Relaxed point defects in Zr5Al6C9 (R-3m)

Each is one defect in a periodic cell, named by the atoms that it adds and removes. Nearby atoms may have rearranged, and its site needn't be the most stable one. Unless it was free, the lattice is the bulk crystal's, which may come from another functional.

O in place of one C atom (Al42C62OZr35), relaxed in r2SCAN:
140
Lattice="-8.3712 -2.8999 0 6.697 -5.7997 0 0 -7.733 24.9355" pbc="T T T"
Zr 0.001 -5.8 0.012
C -1.691 -6.778 1.387
C 1.7 -6.773 1.391
O 5.02 -6.768 1.428
C -6.722 -3.862 1.377
C 3.355 -3.893 1.383
C -3.329 -3.845 1.387
C -0.004 -3.849 1.39
Zr -3.347 -7.658 2.646
Zr -0.014 -7.746 2.629
Zr -5.026 -4.831 2.607
Zr -1.678 -4.824 2.639
Zr 1.689 -4.836 2.633
Zr 0.069 -1.963 2.644
Zr 3.287 -7.774 2.654
C -1.676 -8.705 4.15
C 1.689 -8.706 4.149
C -3.358 -5.821 4.149
C 1.663 -2.872 4.149
C 3.357 -5.796 4.247
C -1.679 -2.894 4.233
C -0.006 -5.805 4.296
Al -1.714 -6.795 4.91
Al 1.68 -6.808 4.895
Al 5.059 -6.751 4.898
Al -5.04 -6.72 4.905
Al -6.69 -3.853 4.918
Al -3.375 -3.901 4.909
Al 0.025 -3.839 4.896
Al -0.003 -5.801 6.727
Al 3.349 -5.797 6.787
Al -1.678 -2.899 6.819
C 0.002 -9.662 6.915
C -5.029 -6.764 6.907
C -1.676 -6.768 6.91
C 1.674 -6.764 6.901
C 5.021 -6.766 6.906
C -3.35 -3.872 6.908
C -0.003 -3.866 6.902
Al -1.676 -8.701 7.057
Al 1.678 -8.696 7.057
Al -6.703 -5.797 7.053
Al -3.351 -5.805 7.059
Al -3.389 -9.685 8.91
Al 0.002 -9.667 8.937
Al 3.381 -9.647 8.924
Al -5.026 -6.812 8.921
Al -1.628 -6.741 8.92
Al 1.667 -6.714 8.906
Al -0.035 -3.897 8.908
C -1.684 -8.699 9.543
C 1.681 -8.683 9.542
C -6.704 -5.814 9.545
C -3.345 -5.802 9.541
C -5.027 -8.706 9.644
C 5.025 -8.699 9.634
C 0.005 -5.793 9.662
Zr -1.682 -10.639 11.153
Zr 1.683 -10.639 11.159
Zr -6.703 -7.735 11.177
Zr -3.346 -7.739 11.153
Zr 0.005 -7.722 11.164
Zr 3.342 -7.729 11.168
Zr -1.669 -4.827 11.178
C 0.005 -9.672 12.45
C -1.675 -12.563 12.474
C -3.351 -9.667 12.457
C 3.344 -9.667 12.467
C -5.018 -6.764 12.465
C -1.672 -6.764 12.461
C 1.671 -6.766 12.475
Zr 0.003 -11.592 13.774
Zr -5.019 -8.702 13.779
Zr -1.671 -8.702 13.753
Zr 1.665 -8.704 13.766
Zr 5.022 -8.689 13.771
Zr -3.341 -5.809 13.767
Zr -0.006 -5.8 13.786
C -1.674 -10.62 15.274
C -3.337 -7.738 15.273
C -0.009 -7.741 15.276
C 1.664 -10.635 15.363
C 5.029 -10.641 15.378
C -6.695 -7.732 15.376
C 3.353 -7.723 15.372
Al -1.672 -12.517 16.018
Al 3.344 -9.668 16.001
Al -3.31 -9.641 16.032
Al -0.036 -9.648 16.032
Al -4.982 -6.786 16.019
Al -1.673 -6.814 16.032
Al 1.635 -6.79 16.019
Al 0.001 -13.533 17.908
Al -5.02 -10.631 17.913
Al 1.672 -10.633 17.932
Al 5.025 -10.636 17.903
C -1.674 -12.566 18.023
C 1.675 -12.566 18.024
C -6.696 -9.666 18.023
C -3.347 -9.665 18.032
C -0.001 -9.666 18.033
C 3.35 -9.666 18.016
C -1.673 -6.768 18.032
Al -1.675 -10.634 18.195
Al -3.348 -7.732 18.196
Al 0.002 -7.733 18.193
Al -1.674 -12.612 20.03
Al 1.635 -12.546 20.032
Al 5.026 -12.521 20.045
Al -3.386 -9.687 20.046
Al 0.035 -9.688 20.046
Al 3.353 -9.666 20.015
Al -6.657 -9.643 20.031
C -1.675 -10.646 20.654
C -3.357 -7.725 20.654
C 0.012 -7.727 20.655
C -3.351 -13.524 20.768
C 0 -13.533 20.768
C -5.027 -10.641 20.766
C 1.685 -10.633 20.761
Zr -1.663 -14.484 22.311
Zr -3.354 -11.611 22.294
Zr 0.008 -11.617 22.31
Zr 3.343 -11.588 22.293
Zr -5.041 -8.699 22.311
Zr -1.674 -8.7 22.296
Zr 1.689 -8.699 22.292
C -5.022 -12.566 23.542
C -1.675 -12.551 23.562
C 1.688 -12.572 23.561
C 5.016 -12.586 23.555
C -6.708 -9.675 23.561
C -3.326 -9.661 23.556
C -0.014 -9.651 23.555
Zr -3.344 -13.537 24.932
Zr 3.31 -13.504 24.908
Zr -1.678 -10.683 24.909
Zr -8.326 -10.613 24.904
Zr -5.019 -10.625 24.932
Zr 1.667 -10.635 24.93
